Relaxed surfaces of BaK2Ga4Si8Te24 (P222)

Miller indices refer to the conventional cell with roughly a = 25.2 Å, b = 8.4 Å, c = 6.6 Å. A slab's termination, or an adsorbate's site, needn't be the most stable one. Unless it was free, the lattice is the bulk crystal's, which may come from another functional.

A (211) slab (3 Ba, 12 Ga, 6 K, 24 Si and 72 Te atoms), relaxed in r2SCAN+rVV10 with the first 44 atoms held:
117
Lattice="10.7789 0 0 -2.8223 26.7491 0 0 0 29.8621" pbc="T T F"
Te 3.273 23.684 12.378
Ga 0.578 3.034 12.737
Te 4.688 10.763 12.692
Si -0.833 16.409 12.737
Te 1.172 17.94 12.811
Te 2.739 4.534 12.919
Te -0.961 23.249 13.409
Te 0.446 10.415 13.515
Ga 1.156 24.792 13.453
Si 2.567 11.801 13.615
Te 9.196 4.21 13.685
Te 7.94 17.53 13.784
Te -0.817 14.276 14.088
Te 0.742 0.843 14.195
Si 4.556 19.979 14.244
K 0.578 6.917 14.376
Si 5.967 6.983 14.404
Te 6.67 21.387 14.365
Te 7.971 8.5 14.599
Te 7.214 0.527 14.943
Ba 3.978 2.023 15.133
Ga 9.368 2.023 15.133
Te 5.952 13.866 15.059
Si 7.957 15.397 15.133
Te 2.443 21.047 15.169
Te 3.964 8.18 15.356
Te 4.581 17.873 15.63
Te 6.14 4.873 15.806
Si -0.833 23.811 15.862
K 4.556 23.878 15.89
Si 0.578 10.816 16.022
Te 2.607 12.311 16.084
Te 1.251 25.251 16.05
Te 0.553 17.48 16.561
Te 1.817 4.493 16.706
Si 2.567 18.994 16.652
Ga 3.978 6.003 16.813
Te 7.862 24.95 16.763
Te 9.328 11.903 17.051
Te -0.705 21.661 17.17
Ga 7.379 1.011 17.529
Te 0.71 8.74 17.484
Si 5.967 14.386 17.529
Te 7.973 15.918 17.603
Te 8.353 13.516 7.35
Te 5.209 19.713 7.737
Te 6.971 6.514 8.177
Ga 4.89 5.213 8.432
Ga 7.246 1.057 8.568
Si 3.322 18.677 8.56
Te 3.036 25.43 8.632
Te 2.499 6.084 8.692
Te 4.482 12.363 8.75
Si 6.727 13.414 8.971
Te 1.068 19.608 9.039
Te -0.343 23.573 9.164
Te 4.737 2.788 9.305
Te 3.084 16.326 9.342
Te 1.26 10.616 9.443
K 4.516 8.8 9.485
Si -2.148 22.344 9.988
Te 0.42 2.573 10.151
Si -0.558 9.323 10.155
Ga 2.596 4.029 10.311
Te -0.974 15.932 10.268
Si 1.04 17.433 10.336
Ba 7.952 3.986 10.38
Te 6.297 23.118 10.425
Te 8 10.249 10.603
Te 8.567 20.013 10.876
Te -0.533 6.996 11.007
Si 3.241 25.874 11.042
K -2.23 25.946 11.113
Si 4.525 12.845 11.251
Te 6.559 14.372 11.27
Te 8.068 0.57 11.354
Te 4.504 19.462 11.786
Te 5.837 6.518 11.9
Si 6.462 21.031 11.851
Te 3.934 0.224 12.006
Ga 7.98 8.001 12.008
Te 2.505 13.934 12.255
Te 9.517 2.499 17.71
Te 5.782 21.261 18.176
Te 7.32 8.265 18.297
Ga 7.957 22.787 18.266
Si 9.376 9.776 18.383
Te 5.146 2.155 18.481
Te 3.878 15.396 18.548
Te 6.079 12.249 18.885
Si 0.586 18.08 19.014
K 2.146 22.771 19.024
Te 4.52 25.559 19.095
Si 2.033 4.911 19.215
Te 2.816 19.255 19.161
Te 4.023 6.431 19.389
Si 3.791 13.053 19.381
K 7.324 4.668 19.536
Ga 2.151 26.563 19.501
Ba 10.706 0.001 19.913
Te -1.319 19.515 19.901
Te 0.017 6.035 20.269
Te 2.057 11.882 20.366
Te 0.271 16.017 20.479
Te 0.283 25.297 20.5
Te 2.198 2.793 20.611
Si 5.931 21.757 20.637
Si 7.881 8.286 20.729
Te 9.481 10.168 20.881
Si -1.785 17.332 20.922
Te 8.026 23.127 20.869
Ga -0.204 3.617 21.152
Te 8.71 2.192 21.821
Te 6.942 16.754 21.865
Te 4.02 22.389 22.065
Te 5.461 19.825 22.152
Te 7.196 6.858 22.417

A (111) slab (3 Ba, 12 Ga, 6 K, 24 Si and 72 Te atoms), relaxed in r2SCAN+rVV10 with the first 46 atoms held:
117
Lattice="10.7789 0 0 3.9783 25.1863 0 0 0 30.957" pbc="T T F"
Te 7.247 7.931 12.456
Te 3.884 22.818 12.878
Te 9.54 2.044 12.989
Ga 7.379 0.537 13.097
Si 3.978 13.13 13.097
Te 11.382 15.655 13.113
Te 1.973 11.613 13.315
Te 5.217 1.872 13.803
Te 3.993 6.257 13.884
Si 9.368 16.95 13.903
Te 6.095 19.667 13.904
Si 1.989 4.731 13.982
K 7.379 4.661 13.967
Te 7.354 15.446 14.102
Te 9.408 10.281 14.617
Te 10.765 6.087 14.688
Ga 3.978 20.959 14.749
Si 7.379 8.802 14.841
Te 11.521 23.849 14.944
Te 12.64 19.436 14.999
Te 3.995 14.111 15.422
Ba 0 0 15.641
Ga 5.389 0 15.641
Te 5.35 10.065 15.644
Si 1.989 12.593 15.641
Te 7.214 23.682 15.738
Te 2.162 2.926 15.76
Te 9.492 17.79 16.292
Si 7.379 16.385 16.441
Ga 10.779 4.227 16.533
Te 10.762 13.893 16.455
Te 8.617 2.724 16.715
Te 7.511 7.042 16.671
Te 5.265 17.609 17.146
Te 4.073 21.904 17.211
K 7.379 20.526 17.316
Si 12.768 20.455 17.301
Si 5.389 8.237 17.38
Te 2.005 10.756 17.373
Te 3.268 6.857 17.545
Te 10.684 21.744 17.968
Te 5.562 0.969 18.079
Si 10.779 12.056 18.186
Te 7.404 14.581 18.202
Ga 7.379 24.649 18.186
Te 8.774 10.539 18.404
Te 4.71 17.252 7.618
Si 6.746 15.391 7.92
Te 2.96 3.143 7.961
Te 5.618 13.077 8.149
Ga 0.872 1.927 8.484
Te 8.086 7.404 8.507
Te 9.269 2.845 8.581
K 11.322 5.703 8.776
Te 11.425 16.409 9.022
Te 10.314 20.483 8.983
Te 2.451 11.353 9.054
Si 2.847 17.511 9.099
Si 6.255 6.234 9.371
Te 4.054 7.274 9.652
Te 4.755 24.895 9.798
Te 5.797 20.581 9.894
Ga 8.262 21.313 9.977
Si 11.504 10.332 10.211
Te 7.749 15.385 10.317
Ga 9.404 1.078 10.51
Si 5.892 13.726 10.525
Ba 3.963 1.098 10.586
Te 6.257 4.101 10.647
Te 9.215 11.206 10.571
Te 11.197 24.793 10.645
Si 11.37 17.457 11.343
Te 13.587 18.749 11.256
Ga 3.999 5.313 11.42
Te 3.925 15.019 11.474
Te 1.846 3.836 11.598
Te 11.481 8.21 11.561
Te 9.303 18.72 12.038
Te 8.091 22.944 12.066
Te 5.951 11.83 12.23
Si 5.974 21.546 12.199
K 11.43 21.602 12.152
Si 9.318 9.345 12.279
Te 1.164 0.733 18.906
Te 10.802 5.159 18.979
Si 5.418 15.857 18.963
Te 12.883 18.633 19.044
Si 8.793 3.654 19.092
K 3.359 3.475 19.23
Te 3.318 14.437 19.231
Te 5.578 9.116 19.733
Te 6.757 4.971 19.854
Si 3.443 7.836 19.88
Ga 10.784 19.916 19.869
Te 8.602 18.421 20.133
Te 7.355 22.779 20.101
Ga 4.977 23.78 20.331
Te 10.837 13.034 20.509
Te 1.503 9.333 20.56
Si 8.85 11.504 20.732
Ba 10.68 24.195 20.696
Te 8.974 1.877 20.893
Ga 6.565 2.785 21.218
Si 3.255 15.888 21.24
Te 5.59 16.729 21.351
Te 13.818 22.936 21.602
Te 3.239 6.109 21.762
Si 11.842 7.323 21.892
Te 6.966 12.451 21.971
Te 4.667 1.539 22.11
Si 8.429 19.905 22.101
K 3.578 19.606 22.193
Te 10.688 20.924 22.329
Te 8.448 9.948 22.633
Te 12.289 16.538 22.629
Te 9.865 6.942 23.063
Te 6.762 20.181 23.704

A (411) slab (3 Ba, 12 Ga, 6 K, 24 Si and 72 Te atoms), relaxed in r2SCAN+rVV10 with the first 41 atoms held:
117
Lattice="10.7789 0 0 5.1343 32.2517 0 0 0 27.4995" pbc="T T F"
Te 12.538 25.053 11.371
Te 10.4 28.221 11.874
Ga 11.357 5.033 12.149
Si 13.924 21.159 12.149
Te 8.51 24.401 12.143
Te 7.942 12.524 12.203
Te 5.795 8.602 12.397
Te 5.151 22.6 12.674
Si 10.524 25.82 12.68
Te 2.739 6.411 12.767
Te 3.161 18.721 12.804
Te 0.742 2.508 12.889
Ga 7.957 10.012 12.948
Te 9.196 5.874 13.403
Si 7.123 30.654 13.358
K 12.513 30.709 13.404
Te 7.214 1.984 13.509
Te 11.918 21.919 13.481
Si 4.556 14.843 13.623
Te 9.93 18.041 13.61
Te 7.251 28.212 13.967
Te 9.207 31.973 13.965
Ba 3.978 3.355 14.136
Ga 9.368 3.355 14.136
Te 6.585 16.252 14.126
Si 11.935 19.481 14.136
Te 4.688 12.426 14.402
Si 8.535 24.12 14.648
Te 5.04 31.474 14.556
Te 13.796 27.49 14.823
Si 5.967 8.308 14.914
K 11.357 8.253 14.867
Te 2.527 15.575 14.928
Te 11.225 11.85 15.085
Te 10.648 25.428 15.182
Te 8.56 21.697 15.345
Ga 5.134 28.951 15.323
Te 7.971 9.699 15.55
Te 6.14 5.877 15.625
Si 2.567 13.143 15.592
Te 6.421 24.865 15.849
Te 15.05 31.135 7.48
Te 8.936 26.14 8.218
Te 12.364 27.924 8.181
Te 9.962 12.204 8.53
Ga 4.834 8.433 8.717
Te 6.927 9.739 8.733
Si 7.238 24.663 8.774
Te 4.777 5.849 8.889
Te 11.8 16.435 8.87
Te 7.193 22.193 8.939
Si 14.11 29.52 8.86
Te 2.453 9.182 9.257
K 0.418 1.59 9.488
Te 8.11 3.217 9.519
Te 11.253 5.276 9.538
Ga 11.46 14.101 9.466
Te 4.949 25.272 9.498
Te 13.856 21.373 9.628
Te 10.457 19.96 10.041
Te 11.286 31.699 10.018
Si 6.233 1.896 10.071
Ga 2.616 6.728 10.123
Ba 7.995 6.78 10.166
Si 5.055 22.819 10.158
Te 8.706 15.89 10.269
Si 8.776 18.38 10.384
Te 3.929 2.667 10.605
K 4.641 11.652 10.731
Si 12.477 27.449 10.679
Te 7.008 30.854 10.852
Si 10.015 11.7 10.972
Te 4.361 15.237 11.138
Te 6.478 18.995 11.069
Te 14.597 28.821 11.2
Ga 3.943 0.094 11.341
Si 6.542 16.49 11.585
Te 10.136 9.238 11.675
Te 12.054 12.952 11.766
Ga 7.355 1.687 16.106
Si 10.015 17.85 16.129
Te 3.925 9.082 16.213
Te 4.522 21.089 16.151
Te 1.876 5.028 16.388
Te 12.027 19.253 16.648
Si 6.581 22.47 16.672
Te 9.447 3.089 16.764
Te 9.94 15.388 16.796
Ga 3.977 6.608 16.964
Te 12.446 31.478 17.004
Te 7.955 18.633 17.394
K 8.514 27.312 17.405
Si 13.864 27.332 17.364
Si 7.69 16.175 17.51
Te 5.113 2.54 17.559
Si 11.299 11.537 17.589
Ga 10.031 32.205 17.614
Ba 0.043 0.067 17.945
Te 5.147 28.717 17.947
Te 8.155 30.705 18.046
Te 2.624 12.787 18.109
Te 5.812 14.994 18.178
Te 14.148 24.971 18.179
Te 11.196 9.089 18.331
Si 2.835 4.005 18.485
Si 8.782 9.819 18.46
Te 9.099 12.291 18.61
Si 4.27 21.551 18.593
Te 11.82 28.101 18.584
Te 9.565 24.267 18.736
Ga 11.67 25.468 18.654
K 7.572 5.309 18.805
Te 6.559 22.313 19.195
Te 4.04 5.933 19.509
Te 7.027 8.649 19.498
Te 1.687 2.467 19.9
Te 13.205 21.369 19.97

A (310) slab (4 Ba, 16 Ga, 8 K, 32 Si and 96 Te atoms), relaxed in r2SCAN+rVV10 with the first 30 atoms held:
156
Lattice="13.0969 0 0 0 35.5953 0 0 0 27.8095" pbc="T T F"
Te 4.918 32.265 12.722
Te 11.466 32.265 12.722
Te 1.701 26.263 12.805
Te 8.25 26.263 12.805
Te 1.636 2.274 12.861
Te 8.185 2.274 12.861
Te 4.899 8.087 13.015
Te 11.448 8.087 13.015
Te 4.905 20.201 13.002
Te 11.453 20.201 13.002
Te 1.731 14.042 13.062
Te 8.279 14.042 13.062
K 0 29.246 13.827
K 6.548 29.246 13.827
Ba 0 23.239 13.905
Ba 6.548 23.239 13.905
K 0 17.232 13.982
K 6.548 17.232 13.982
Te 1.731 32.436 14.748
Te 8.279 32.436 14.748
Te 4.899 2.796 14.795
Te 11.448 2.796 14.795
Te 4.905 26.277 14.807
Te 11.453 26.277 14.807
Te 1.636 8.609 14.949
Te 8.185 8.609 14.949
Te 1.701 20.215 15.005
Te 8.25 20.215 15.005
Te 4.918 14.213 15.088
Te 11.466 14.213 15.088
K 0.039 23.094 8.096
K 12.9 11.331 8.321
Ba 6.631 17.232 8.537
Te 1.741 26.225 8.842
Te 8.323 26.236 8.83
Te 4.904 20.113 8.896
Te 11.412 20.117 8.87
Te 4.902 32.069 8.876
Te 11.449 32.088 8.877
Te 1.639 2.331 9.022
Te 8.189 2.341 9.022
Te 1.714 14.14 9.077
Te 8.236 14.057 9.1
Te 11.467 8.112 9.189
Te 4.903 8.173 9.171
Te 1.656 34.011 10.619
Te 8.195 34.017 10.617
Te 4.911 4.236 10.742
Ga 6.575 26.176 10.748
Te 4.826 28.152 10.707
Te 11.391 28.215 10.719
Te 1.632 30.164 10.721
Te 8.185 30.17 10.717
Te 11.463 4.237 10.758
Te 8.13 22.332 10.819
Te 4.874 24.177 10.756
Si 3.301 26.149 10.829
Ga 0.015 26.236 10.796
Si 9.815 26.244 10.819
Si 0.001 32.112 10.77
Si 3.279 32.085 10.789
Si 6.548 32.11 10.769
Si 9.824 32.096 10.79
Si 0.002 2.319 10.931
Si 3.275 2.319 10.933
Si 6.55 2.323 10.93
Si 9.823 2.322 10.933
Te 11.401 16.182 10.899
Te 1.608 18.038 10.884
Ga 13.077 20.086 10.901
Ga 9.868 20.401 10.932
Te 1.657 22.146 10.936
Te 11.387 24.244 10.869
Te 8.173 10.135 10.989
Ga 3.242 20.046 10.975
Ga 6.545 20.271 10.962
Te 4.916 0.408 11.065
Te 11.46 0.409 11.058
Te 1.645 6.236 11.136
Te 8.183 6.276 11.145
Si 0.009 8.147 11.124
Si 3.282 8.159 11.086
Si 6.543 8.198 11.088
Si 9.794 8.211 11.105
Te 1.632 10.095 11.125
Te 4.82 12.065 11.071
Si 3.246 14.014 11.061
Ga 6.53 14.031 11.133
Ga 0 14.222 11.09
Si 9.834 14.228 11.082
Te 4.798 16.036 11.14
Te 8.273 18.238 11.15
Te 11.36 12.215 11.248
Te 4.812 34.263 16.561
Te 8.181 0.787 16.685
Si 3.245 2.672 16.705
Si 6.557 2.736 16.686
Si 9.831 2.724 16.724
Si 13.091 2.685 16.721
Te 1.635 4.607 16.664
Te 8.193 4.647 16.674
Te 11.464 10.475 16.744
Te 1.725 28.241 16.66
Te 11.346 30.443 16.67
Si 3.286 32.25 16.728
Ga 6.549 32.257 16.72
Ga 13.078 32.447 16.677
Si 9.794 32.464 16.749
Te 11.368 34.413 16.739
Te 1.625 0.748 16.82
Te 4.912 10.474 16.751
Ga 13.094 26.207 16.848
Ga 9.791 26.433 16.834
Si 0.002 8.56 16.879
Si 3.274 8.561 16.876
Si 6.551 8.564 16.878
Si 9.824 8.564 16.877
Te 4.839 22.234 16.94
Te 8.206 24.333 16.873
Ga 3.319 26.078 16.877
Ga 6.528 26.392 16.908
Te 8.157 28.44 16.926
Te 4.853 30.296 16.91
Si 0 14.368 17.041
Si 3.276 14.382 17.019
Si 6.549 14.366 17.04
Si 9.827 14.393 17.02
Si 3.266 20.235 16.991
Ga 6.563 20.242 17.014
Si 9.85 20.329 16.981
Te 1.582 24.146 16.991
Te 4.915 6.646 17.052
Te 11.46 6.647 17.067
Te 1.636 16.309 17.092
Te 8.181 16.314 17.088
Te 4.843 18.263 17.091
Te 11.374 18.326 17.102
Ga 0.026 20.302 17.061
Te 11.423 22.301 17.054
Te 1.647 12.461 17.193
Te 8.204 12.467 17.19
Te 11.452 2.71 18.639
Te 4.919 2.771 18.621
Te 8.263 32.338 18.732
Te 1.687 32.421 18.709
Te 1.64 8.542 18.787
Te 8.188 8.552 18.787
Te 4.9 14.39 18.932
Te 11.45 14.409 18.934
Te 4.864 26.361 18.94
Te 11.453 26.365 18.914
Te 1.775 20.242 18.98
Te 8.29 20.254 18.967
Ba 0.082 29.246 19.273
K 6.352 35.147 19.489
K 6.587 23.384 19.713
